Relaxed structures: amorphous SiO2/HfO2 with an oxide layer of 50% Be and 50% Ta

Each slab has the added oxide between SiO2 below and HfO2 above. Learned potentials melted, quenched and relaxed it. DFT then relaxed only its middle, for up to 12 steps.

A slab (Be4Hf24O110Si24Ta4), relaxed in r2SCAN:
166
Lattice="10.5 0 0 0 10.5 0 0 0 28" pbc="T T F"
O 4.976 3.59 5.055
O 7.311 4.863 5.106
O 5.118 6.359 5.115
O 6.064 8.851 5.167
O 5.819 0.955 5.256
O 8.28 0.032 5.387
O 0.345 1.408 5.433
O 8.697 2.614 5.361
O 3.318 1.573 5.533
Si 5.746 4.946 5.571
Si 4.845 2.131 5.807
Si 5.002 7.804 5.845
O 3.46 8.271 5.77
Si 6.719 10.214 5.792
Si 9.296 1.217 5.937
Si 8.514 4.124 5.918
O 9.864 5.05 5.864
Si 1.825 1.175 6.111
O 1.703 10.051 6.117
O 1.164 7.209 6.322
Si 2.095 8.552 6.597
Si 0.31 5.913 6.896
O 5.679 4.941 7.204
O 5.481 2.404 7.317
O 1.847 2.175 7.399
O 7.958 3.794 7.415
O 5.318 7.782 7.445
O 6.62 9.999 7.429
O 9.252 0.925 7.566
O 1.253 4.799 7.628
Si 6.4 3.652 7.888
O 9.771 6.56 7.921
O 2.117 8.838 8.195
Si 1.799 3.466 8.377
Si 5.643 9.071 8.378
O 3.376 3.862 8.604
O 8.858 8.914 8.595
O 4.357 10.012 8.696
Si 9.318 10.475 8.874
Si 9.269 7.443 9.131
O 0.326 0.1 9.449
Si 3.167 9.06 9.388
O 5.948 3.633 9.454
O 1.153 3.199 9.821
O 7.97 6.713 9.78
Si 4.368 3.812 9.878
O 6.218 9.091 9.938
O 3.922 7.728 9.976
O 8.476 0.58 10.098
O 10.457 7.527 10.227
O 4.338 5.227 10.645
O 2.389 9.726 10.597
O 6.15 1.164 10.82
O 3.603 2.721 10.852
Si 0.998 10.454 10.915
Si 1.991 2.81 11.179
Si 4.505 6.741 11.158
Si 5.769 10.111 11.161
Si 7.672 0.973 11.418
Si 7.649 6.702 11.371
O 1.36 1.377 11.622
O 6.065 6.999 11.589
Si 10.262 7.93 11.8
O 0.087 9.531 11.894
O 8.129 5.314 12.042
O 4.429 10.014 12.023
O 8.644 7.808 12.069
O 1.794 3.983 12.268
O 7.09 10.044 12.261
O 8.363 1.938 12.406
O 3.597 6.849 12.474
O 0.7 6.932 12.646
Hf 2.184 5.672 13.157
Be 9.253 2.319 13.558
Si 8.392 4.953 13.611
O 2.163 9.338 13.609
Ta 3.897 0.088 13.845
Be 6.929 9.57 13.796
O 4.965 1.605 13.882
O 9.441 3.789 13.855
O 6.848 4.62 14.139
O 5.462 9.298 14.296
O 2.438 1.285 14.354
O 9.956 1.31 14.547
O 8.893 6.243 14.51
O 3.735 4.826 14.639
O 8.04 9.505 14.864
O 1.158 5.551 14.968
Hf 5.71 3.019 15.135
Be 6.511 5.597 15.297
Be 10.315 6.313 15.276
Ta 1.732 8.881 15.3
O 7.257 1.883 15.385
O 0.01 8.023 15.388
O 6.551 7.121 15.507
O 2.839 7.356 15.469
Hf 1.08 1.827 15.64
O 3.529 9.822 15.708
Hf 4.847 8.224 15.966
Hf 8.61 0.7 16.061
Hf 8.415 7.859 16.08
Ta 2.633 5.188 16.154
O 2.03 3.433 16.346
O 6.184 4.68 16.462
O 1.001 10.398 16.499
O 4.719 2.444 16.721
O 9.807 6.115 16.799
O 9.905 2.161 16.93
O 4.344 6.363 17.128
O 5.902 9.236 17.259
O 8.612 9.455 17.351
O 2.132 5.53 17.986
O 7.729 1.183 18.073
O 7.756 6.975 18.067
Hf 6.178 5.571 18.234
O 2.424 8.522 18.197
O 2.608 1.189 18.426
Hf 1.401 10.229 18.508
Hf 4.292 2.218 18.577
O 7.888 4.401 18.612
Ta 9.413 5.954 18.608
Hf 9.075 2.616 18.675
Hf 7.021 9.892 18.667
Hf 3.25 6.873 18.84
O 5.01 4.151 19.122
O 10.321 4.261 19.137
O 5.425 0.7 19.174
O 10.362 0.816 19.201
O 5.217 7.356 19.201
O 10.356 7.465 19.181
O 3.774 2.461 20.792
O 9.025 2.457 20.791
O 3.777 5.954 20.787
O 9.024 5.959 20.787
O 3.774 9.47 20.784
O 9.023 9.469 20.783
O 1.05 2.459 20.99
O 6.3 2.456 20.981
O 1.047 5.956 20.984
O 6.298 5.952 20.987
O 1.047 9.461 20.98
O 6.296 9.456 20.984
Hf 5.181 0.706 21.273
Hf 10.431 0.709 21.275
Hf 5.181 4.203 21.278
Hf 10.433 4.206 21.279
Hf 5.187 7.704 21.274
Hf 10.434 7.709 21.271
Hf 2.518 2.458 22.378
Hf 7.765 2.454 22.373
Hf 2.519 5.956 22.369
Hf 7.769 5.953 22.372
Hf 2.518 9.461 22.368
Hf 7.769 9.458 22.369
O 3.807 0.709 22.746
O 9.056 0.706 22.748
O 9.057 4.208 22.747
O 3.811 7.71 22.739
O 9.061 7.71 22.74
O 1.365 0.706 22.802
O 6.614 0.706 22.799
O 1.369 4.21 22.804
O 3.809 4.208 22.75
O 6.617 4.202 22.803
O 1.372 7.709 22.793
O 6.622 7.704 22.799

A slab (Be4Hf24O110Si24Ta4), relaxed in r2SCAN:
166
Lattice="10.5 0 0 0 10.5 0 0 0 30" pbc="T T F"
O 4.485 0.013 5.412
O 4.401 7.62 5.474
O 4.502 2.638 5.958
Si 3.951 9.093 6.011
O 2.312 8.982 6.052
O 3.802 5.15 6.154
Si 5.057 1.201 6.409
O 6.688 1.162 6.574
O 2.048 3.235 6.786
Si 3.596 3.694 6.802
Si 4.222 6.594 6.755
O 0.42 6.954 7.189
Si 1.615 8.083 7.261
O 10.227 4.294 7.411
O 8.996 0.065 7.461
O 5.656 6.439 7.497
O 4.698 9.013 7.474
O 8.428 6.353 7.687
O 2.917 7.122 7.67
Si 7.608 0.792 7.89
O 4.47 0.941 7.926
Si 0.862 3.185 7.886
Si 9.959 5.845 7.928
O 0.477 1.61 8.069
O 0.916 9.347 8.062
Si 10.395 0.1 8.323
O 4.059 3.789 8.35
Si 6.963 6.134 8.39
Si 5.059 10.08 8.622
O 6.933 4.547 8.68
O 8.03 2.126 8.761
O 6.671 10.283 8.789
O 1.39 3.783 9.313
O 10.454 5.845 9.493
Si 7.173 3.258 9.644
Si 3.052 3.857 9.666
O 6.956 7.051 9.75
O 10.134 0.017 9.931
O 4.266 9.669 9.921
O 5.877 2.444 10.164
O 2.73 5.282 10.397
O 3.373 2.596 10.597
Si 1.036 5.26 10.587
O 7.786 3.917 11.004
O 8.857 8.502 10.955
Si 7.375 7.818 11.153
Si 9.92 9.663 11.289
Si 4.782 2.253 11.361
Si 4.827 9.687 11.435
O 0.625 3.94 11.499
O 6.263 8.999 11.462
O 0.872 6.439 11.73
O 4.846 0.724 11.904
O 0.9 9.148 11.851
O 3.659 8.91 12.242
O 9.276 0.143 12.43
O 7.397 6.909 12.433
O 4.905 3.221 12.58
Si 7.75 4.032 12.635
Si 2.173 9.01 12.832
Si 0.063 3.899 12.988
O 9.168 4.694 13.026
O 7.783 2.455 13.127
Si 0.884 6.5 13.313
O 6.597 4.815 13.518
O 10.422 2.425 13.595
O 2.218 7.491 13.66
Be 5.499 3.688 13.843
Be 6.886 6.487 13.794
O 1.043 4.935 13.899
O 2.11 10.242 13.861
Ta 8.93 1.186 13.962
O 10.216 7.296 14.004
O 2.631 2.343 14.443
O 5.44 7.363 14.446
O 3.51 5.121 14.715
O 7.247 0.499 14.779
Si 2.819 0.813 14.843
O 9.805 9.99 14.943
O 4.364 0.387 15.059
Ta 3.822 6.904 15.12
O 5.636 2.92 15.218
O 7.698 6.936 15.242
O 8.18 3.884 15.496
Hf 2.251 3.859 15.666
Hf 9.514 7.793 15.765
O 9.536 1.776 15.904
Ta 5.921 0.588 16.073
Si 6.846 3.395 16.183
O 3.029 8.206 16.209
O 2.044 0.679 16.283
Be 9.479 3.466 16.262
Ta 0.161 0.198 16.512
O 0.491 3.869 16.477
O 10.244 6.324 16.713
Hf 6.481 7.377 16.738
O 6.147 9.351 16.689
O 4.732 6.311 16.778
O 0.566 8.855 16.926
O 7.046 1.953 17.041
O 3.361 3.002 17.242
O 6.268 4.345 17.377
O 2.46 5.31 17.36
O 9.021 10.31 17.529
O 8.259 7.882 17.592
O 8.951 3.753 17.835
O 4.759 0.82 17.994
O 0.34 1.45 18.134
Hf 4.251 4.657 18.113
Hf 2.304 8.372 18.065
Hf 0.498 5.308 18.184
Hf 8.735 1.716 18.335
Hf 3.007 1.609 18.721
O 6.457 6.437 18.731
O 4.426 8.648 18.814
O 2.069 10.186 18.794
Hf 7.673 4.787 19.045
O 1.217 7.066 19.052
Hf 8.429 9.127 19.11
O 7.317 0.376 19.174
Be 0.779 0.467 19.343
Hf 5.434 10.312 19.629
O 9.36 5.697 19.71
O 3.818 5.723 19.763
O 3.78 3.197 19.862
O 10.029 10.193 19.861
O 1.142 4.23 19.976
O 8.929 2.628 20.07
O 6.351 3.797 20.052
Hf 5.084 7.217 20.127
O 1.462 1.465 20.379
O 6.649 8.752 20.375
O 3.933 0.736 20.534
O 9.101 8.093 20.825
Hf 0.045 2.875 21.166
Hf 2.76 4.557 21.267
O 3.754 8.103 21.32
Hf 10.249 6.366 21.526
Hf 5.547 2.869 21.654
O 6.206 6.566 21.702
O 6.321 0.776 21.787
Hf 10.126 9.777 21.824
O 1.776 6.146 21.931
Hf 2.679 1.055 22.166
O 9.869 4.48 22.213
Hf 7.542 8.099 22.248
O 9.828 1.312 22.309
O 1.927 2.984 22.339
O 4.561 4.607 22.441
O 7.349 3.187 22.504
O 1.394 10.11 22.47
O 0.307 8.021 22.718
Hf 2.399 8.179 22.722
O 8.484 9.778 22.865
O 4.396 1.798 22.99
O 8.605 6.521 22.954
Hf 8.117 1.436 23.425
O 3.516 9.912 23.422
Hf 5.435 10.363 23.404
Hf 5.203 6.321 23.464
Hf 8.242 4.563 23.639
O 6.001 8.391 23.574
O 3.449 7.052 23.966
O 6.588 5.322 24.438
O 8.84 2.908 24.543
O 6.675 0.744 24.594

A slab (Be4Hf24O110Si24Ta4), relaxed in r2SCAN:
166
Lattice="10.5 0 0 0 10.5 0 0 0 29" pbc="T T F"
O 0.985 2.749 5.369
O 1.237 5.369 5.495
O 4.037 5.784 5.567
O 2.121 0.061 5.743
O 10.129 0.573 5.744
O 2.299 7.861 5.721
O 9.185 4.072 5.952
Si 2.515 6.272 6.044
O 8.583 8.67 6.048
Si 1.067 1.28 6.078
O 7.373 2.01 6.131
Si 0.334 4.105 6.066
O 6.572 4.59 6.054
O 6.233 7.219 6.115
Si 5.492 5.781 6.381
Si 7.741 3.559 6.582
Si 1.964 9.177 6.618
O 6.373 9.893 6.588
Si 7.108 8.425 6.747
Si 9.562 9.841 6.656
Si 7.122 0.737 7.146
O 0.416 9.106 7.168
O 1.441 1.63 7.647
O 8.574 0.166 7.673
O 0.587 4.054 7.667
O 2.531 6.176 7.661
O 5.068 5.57 7.941
O 2.905 9.26 7.944
O 7.752 3.458 8.238
O 3.155 3.699 8.211
O 7.347 8.009 8.307
O 6.284 1.317 8.402
Si 1.657 3.068 8.383
Si 3.575 5.255 8.495
Si 7.001 2.472 9.302
Si 2.613 9.406 9.547
O 1.543 0.045 9.892
O 1.316 2.723 9.914
Si 7.581 8.479 9.871
O 3.486 5.652 10.041
O 5.974 3.457 10.098
O 8.82 9.546 10.114
O 2.165 7.964 10.178
O 3.914 9.853 10.346
O 7.898 1.667 10.37
O 6.354 9.417 10.37
Si 1.207 1.347 10.804
Si 2.396 6.536 10.84
O 7.677 7.19 10.769
Si 8.744 0.414 11.001
O 1.022 5.739 11.163
O 10.183 1.066 11.266
Si 5.095 9.459 11.354
Be 7.277 6.017 11.546
Si 5.597 3.922 11.585
O 5.694 5.508 11.895
O 2.076 1.596 12.121
O 4.283 3.133 12.116
O 8.251 5 12.123
O 4.892 8.154 12.231
O 5.223 0.319 12.336
O 2.898 6.387 12.453
O 8.142 10.492 12.475
O 6.637 3.046 12.631
Si 1.341 5.563 12.777
Be 4.611 6.736 12.761
Be 1.61 2.563 13.193
Si 7.979 3.897 13.204
O 1.499 4.088 13.316
Ta 4.929 1.842 13.389
O 9.154 2.916 13.626
O 0.303 6.533 13.568
Hf 7.743 10.078 14.304
O 5.064 6.516 14.359
O 1.157 1.738 14.5
O 7.429 4.533 14.634
O 3.744 1.093 14.661
O 6.294 1.154 14.742
O 4.981 3.491 14.69
O 8.764 8.283 14.926
O 2.223 6.798 15.211
Hf 0.389 7.541 15.232
O 6.007 9.234 15.225
Hf 9.961 2.256 15.282
Ta 5.754 5.013 15.346
O 0.928 9.377 15.276
O 8.907 0.613 15.385
Be 5.587 7.697 15.51
Hf 1.969 0.433 15.906
O 6.895 6.758 16.029
Ta 5.073 0.302 16.111
O 3.57 9.633 16.103
O 10.36 4.051 16.312
Si 8.19 7.635 16.312
O 3.692 4.982 16.421
Si 3.22 6.539 16.406
O 4.541 7.447 16.695
O 0.723 1.639 17.037
O 9.539 6.964 17.021
O 3.576 1.459 17.199
O 6.065 4.475 17.227
O 7.747 8.853 17.284
O 5.971 1.925 17.637
O 8.966 2.2 17.672
O 2.345 7.114 17.692
Hf 4.154 3.506 17.828
O 5.42 9.903 17.805
Ta 0.281 3.444 17.984
O 1.958 10.065 18.053
Hf 7.442 3.364 18.156
Hf 3.614 8.87 18.18
O 2.178 3.197 18.257
O 8.935 4.516 18.788
Si 8.174 9.042 18.809
O 9.659 9.718 18.824
O 0.783 5.117 18.882
Hf 2.402 1.204 19.104
O 3.972 4.894 19.182
Hf 9.66 6.394 19.227
Hf 5.596 0.783 19.374
Hf 9.191 1.013 19.392
Hf 2.521 6.129 19.479
O 8.014 7.647 19.604
O 7.407 10.263 19.56
O 0.425 2.067 19.718
O 4.185 2.32 19.708
O 3.867 10.329 19.677
O 7.453 2.293 19.828
O 3.815 7.668 19.798
O 0.648 7.442 19.884
O 2.294 1.088 21.471
O 5.803 1.091 21.468
O 9.305 1.091 21.464
O 2.292 6.34 21.472
O 5.802 6.345 21.468
O 9.299 6.344 21.475
O 2.297 3.612 21.67
O 5.8 3.616 21.66
O 9.298 3.618 21.662
O 2.307 8.865 21.667
O 5.806 8.868 21.659
O 9.309 8.866 21.667
Hf 7.551 2.5 21.949
Hf 0.546 2.498 21.953
Hf 4.05 2.5 21.956
Hf 0.556 7.748 21.961
Hf 4.056 7.751 21.954
Hf 7.556 7.751 21.955
Hf 5.801 5.085 23.05
Hf 2.298 5.083 23.056
Hf 9.298 5.084 23.055
Hf 2.307 10.334 23.056
Hf 5.809 10.333 23.051
Hf 9.309 10.336 23.051
O 0.55 1.122 23.425
O 4.053 1.125 23.424
O 7.56 1.125 23.419
O 0.55 6.373 23.432
O 4.048 6.375 23.422
O 7.547 6.376 23.427
O 0.544 3.931 23.482
O 4.052 3.935 23.481
O 7.548 3.934 23.478
O 0.561 9.181 23.488
O 4.062 9.183 23.482
O 7.556 9.184 23.48

A slab (Be4Hf24O110Si24Ta4), relaxed in r2SCAN:
166
Lattice="10.5 0 0 0 10.5 0 0 0 29" pbc="T T F"
O 5.09 1.649 5.513
O 2.459 2.173 5.529
O 3.092 10.142 5.496
O 7.808 2.2 5.778
O 2.63 7.328 5.803
Si 3.602 1.123 5.999
O 6.095 4.151 6.04
O 10.441 2.784 6.093
Si 6.279 2.517 6.23
O 2.141 4.635 6.187
O 0.182 6.115 6.249
O 9.418 0.23 6.257
Si 3.26 8.761 6.346
Si 1.507 3.139 6.426
Si 9.194 1.832 6.555
Si 1.749 6.162 6.579
O 4.846 8.746 6.57
O 8.343 5.433 6.686
O 9.32 8.074 6.813
Si 6.777 5.261 7.03
O 6.265 6.781 6.986
O 7.219 9.412 7.108
Si 9.443 6.507 7.185
Si 8.832 9.543 7.209
Si 6.088 8.315 7.476
O 3.617 1.126 7.629
O 6.202 2.205 7.829
O 2.619 8.9 7.824
O 1.699 2.822 8.021
O 8.988 1.961 8.18
O 1.749 6.509 8.186
O 6.53 4.688 8.53
Si 3.077 2.262 8.657
O 9.324 9.931 8.708
O 4.138 3.494 8.757
O 9.465 6.393 8.816
Si 5.746 3.326 8.907
Si 2.61 7.685 8.898
O 5.972 8.357 9.108
O 3.969 6.852 9.212
Si 9.173 0.907 9.447
O 3.087 1.609 10.108
Si 5.169 7.425 10.148
O 7.734 1.037 10.222
Si 9.595 5.928 10.341
O 5.726 2.72 10.412
O 2.031 8.12 10.353
O 10.224 1.167 10.617
O 8.388 4.862 10.752
O 6.176 6.348 10.779
O 0.505 5.386 10.878
Be 4.138 1.87 11.137
Si 6.781 1.776 11.229
O 8.856 7.136 11.237
O 4.406 8.086 11.433
Si 7.592 6.091 11.495
Si 2.835 7.724 11.735
O 5.689 0.701 11.817
Be 10.35 1.245 12.132
O 2.671 6.129 12.068
Si 1.333 5.197 12.285
O 7.26 2.816 12.374
O 3.82 2.246 12.55
O 1.595 3.621 12.611
O 1.401 0.922 12.705
O 2.219 8.589 12.95
Be 1.29 9.873 13.024
Si 2.348 2.248 13.11
O 7.348 6.037 13.071
O 7.376 9.776 13.082
Si 6.024 0.118 13.333
O 9.426 1.328 13.373
O 0.501 5.827 13.521
Si 6.584 3 13.849
O 0.059 9.291 13.763
O 5.526 4.227 13.934
O 4.872 9.851 14.128
O 6.276 1.459 14.273
Hf 8.636 8.769 14.255
Ta 5.912 6.103 14.38
O 4.388 7.09 14.567
O 2.481 2.109 14.762
O 6.787 7.887 14.846
Hf 1.233 7.861 14.906
O 7.721 3.384 14.966
Hf 9.109 1.732 15.196
O 10.388 3.226 15.2
O 9.839 7.292 15.217
Hf 0.073 5.125 15.456
O 2.308 9.584 15.48
O 2.004 6.104 15.554
O 8.488 10.06 15.69
Hf 5.087 8.733 15.758
Ta 2.056 0.818 16.072
O 6.481 5.671 16.085
Be 7.487 4.412 16.16
O 8.842 5.168 16.529
O 0.265 0.961 16.622
O 7.793 1.582 16.998
O 3.841 7.721 17.136
O 5.464 10.425 17.085
O 3.783 4.737 17.175
O 1.165 7.674 17.214
O 0.988 4.725 17.334
O 6.423 8.086 17.351
Ta 2.652 6.19 17.535
O 6.826 3.946 17.611
Hf 7.674 9.981 17.645
Hf 7.786 6.51 17.711
O 2.691 0.923 17.788
O 8.858 8.225 17.94
Si 7.664 2.661 18.176
O 9.159 3.166 18.599
O 9.187 0.223 18.666
Hf 0.472 0.86 18.8
Hf 5.004 4.412 18.767
Hf 4.79 0.723 18.913
Ta 0.059 4.41 18.94
Hf 0.099 7.836 18.857
Hf 5.022 8.005 18.95
O 4.233 2.675 19.043
O 9.376 5.971 19.017
O 3.93 6.214 19.154
O 1.39 6.107 19.303
O 6.54 6.158 19.25
O 1.101 9.562 19.332
O 6.746 2.191 19.381
O 1.125 2.76 19.353
O 3.896 9.546 19.376
O 6.529 9.698 19.37
O 0.164 0.874 20.993
O 5.413 0.868 21.005
O 0.159 4.369 20.993
O 5.409 4.363 21.007
O 0.161 7.871 20.995
O 5.41 7.859 21.006
O 2.693 0.868 21.189
O 7.942 0.866 21.198
O 2.689 4.372 21.191
O 7.936 4.363 21.206
O 2.691 7.871 21.191
O 7.939 7.866 21.201
Hf 1.576 2.619 21.472
Hf 6.825 2.614 21.493
Hf 1.575 6.12 21.474
Hf 6.825 6.115 21.493
Hf 1.576 9.62 21.475
Hf 6.828 9.616 21.488
Hf 4.159 0.867 22.585
Hf 9.417 0.867 22.584
Hf 4.158 4.368 22.587
Hf 9.416 4.365 22.585
Hf 4.158 7.867 22.587
Hf 9.415 7.867 22.585
O 0.21 9.622 22.95
O 0.212 2.62 22.95
O 3.012 2.619 23.002
O 5.455 2.614 22.965
O 8.269 2.614 23.018
O 0.211 6.118 22.951
O 3.012 6.121 23.006
O 5.455 6.112 22.965
O 8.271 6.118 23.015
O 3.011 9.618 23.009
O 5.454 9.616 22.956
O 8.269 9.618 23.015

A slab (Be4Hf24O110Si24Ta4), relaxed in r2SCAN:
166
Lattice="10.5 0 0 0 10.5 0 0 0 29" pbc="T T F"
O 4.387 8.602 5.499
O 2.157 7.042 5.639
O 7.006 9.18 5.664
O 1.742 9.541 5.717
O 4.971 0.527 5.909
O 9.665 8.575 5.926
Si 2.89 8.423 6.074
Si 5.517 9.542 6.216
O 10.315 5.756 6.319
O 10.125 0.453 6.447
O 5.868 2.868 6.353
O 2.182 4.626 6.378
O 7.888 6.806 6.423
O 8.047 4.34 6.523
Si 8.16 8.385 6.498
Si 0.329 9.527 6.536
Si 1.388 6 6.616
O 3.144 2.26 6.662
Si 4.702 1.822 6.82
O 0.4 2.81 6.837
Si 8.85 5.644 6.987
Si 1.938 3.24 7.141
Si 7.188 3.207 7.245
Si 9.874 1.693 7.418
O 8.286 2.009 7.401
O 3.113 8.473 7.691
O 5.635 9.435 7.829
O 1.496 6.551 8.148
O 8.072 8.752 8.092
O 0.643 9.047 8.074
O 4.987 1.571 8.413
O 8.966 5.626 8.611
Si 1.843 8.073 8.615
O 1.97 3.516 8.726
O 6.578 3.609 8.715
O 10.328 1.296 8.903
Si 6.776 9.222 8.956
Si 5.453 2.688 9.471
O 6.067 8.09 9.908
O 1.694 0.198 10.047
O 4.093 3.327 10.015
O 7.529 10.207 10.072
Si 2.506 3.541 10.234
O 1.863 8.135 10.233
Si 0.524 1.283 10.34
Si 9.459 5.594 10.259
O 0.497 6.104 10.508
O 3.996 9.594 10.455
O 6.112 2.024 10.762
O 1.417 2.517 10.936
Si 2.467 9.62 10.888
O 9.178 4.109 10.99
Si 4.871 8.289 10.984
O 2.531 4.9 11.067
Si 2.087 6.45 11.128
O 3.832 7.05 11.091
O 8.555 6.59 11.178
O 9.8 0.773 11.275
Si 8.56 10.216 11.351
O 9.256 8.841 11.786
Si 5.829 2.459 12.288
O 5.526 8.962 12.329
O 2.067 9.636 12.405
O 4.576 3.444 12.619
Si 8.71 3.774 12.575
Si 8.788 7.45 12.563
O 7.711 0.129 12.73
O 7.139 3.287 12.71
O 1.82 6.909 12.652
O 5.386 1.087 13.029
Si 6.168 10.174 13.178
O 9.487 2.56 13.338
O 8.808 5.165 13.368
O 7.539 7.721 13.504
O 10.037 7.305 13.761
Ta 1.689 8.37 13.823
O 5.554 6.099 13.861
Ta 4.648 4.575 14.15
Be 9.895 5.75 14.219
Be 6.487 7.148 14.417
O 3.461 8.584 14.361
O 0.377 9.722 14.379
Hf 9.188 1.06 14.626
O 6.077 9.901 14.766
O 3.041 5.032 14.9
O 0.265 4.962 15.12
O 5.476 3.611 15.449
O 8.536 9.65 15.353
O 1.348 7.602 15.676
O 7.695 1.775 15.784
Ta 9.991 8.511 15.765
Be 7.111 9.169 15.844
O 2.149 2.378 15.869
O 6.163 7.751 15.868
Hf 4.407 9.255 15.917
O 10.17 1.45 16.203
Hf 1.641 4.324 16.165
O 9.025 7.063 16.351
O 4.714 0.701 16.634
O 2.592 9.945 16.597
Hf 6.039 2.274 16.862
Ta 2.834 1.271 17.167
O 4.015 7.925 17.431
O 0.2 9.063 17.436
O 7.049 9.346 17.43
O 7.448 3.773 17.493
Hf 9.038 2.358 17.578
O 0.175 3.656 17.575
Hf 1.954 7.671 17.733
O 4.016 2.848 17.794
O 2.369 5.53 17.855
Be 9.158 6.814 17.872
Hf 6.021 7.579 18.038
O 6.986 1.437 18.423
O 0.086 6.547 18.438
O 1.733 1.027 18.641
O 7.798 6.562 18.556
O 5.339 5.769 18.663
O 9.366 0.899 18.901
Hf 3.916 4.379 19.114
Hf 0.442 4.748 19.207
Hf 7.2 4.74 19.2
Hf 0.38 10.087 19.24
Hf 7.52 10.18 19.214
O 1.877 8.618 19.483
O 9.102 3.835 19.606
O 5.951 8.769 19.629
O 5.647 3.537 19.749
O 2.103 3.737 19.743
O 9.139 8.987 19.697
O 0.383 4.816 21.332
O 3.883 4.817 21.333
O 7.385 4.813 21.332
O 0.391 10.067 21.328
O 3.89 10.062 21.328
O 7.384 10.066 21.331
O 0.384 2.291 21.526
O 3.886 2.289 21.519
O 7.381 2.288 21.523
O 0.38 7.54 21.526
O 3.884 7.537 21.529
O 7.388 7.535 21.52
Hf 2.135 3.406 21.812
Hf 5.633 3.408 21.814
Hf 9.132 3.406 21.814
Hf 2.133 8.653 21.811
Hf 5.637 8.654 21.812
Hf 9.133 8.656 21.811
Hf 0.385 0.818 22.912
Hf 3.886 0.818 22.91
Hf 7.383 0.82 22.914
Hf 0.379 6.068 22.917
Hf 3.881 6.067 22.919
Hf 7.384 6.069 22.916
O 2.138 1.964 23.335
O 5.632 1.969 23.342
O 9.132 1.968 23.341
O 2.131 4.772 23.288
O 5.631 4.776 23.289
O 9.132 4.776 23.287
O 2.128 7.214 23.341
O 5.637 7.217 23.339
O 9.13 7.22 23.346
O 2.138 10.022 23.283
O 5.638 10.025 23.285
O 9.138 10.029 23.279
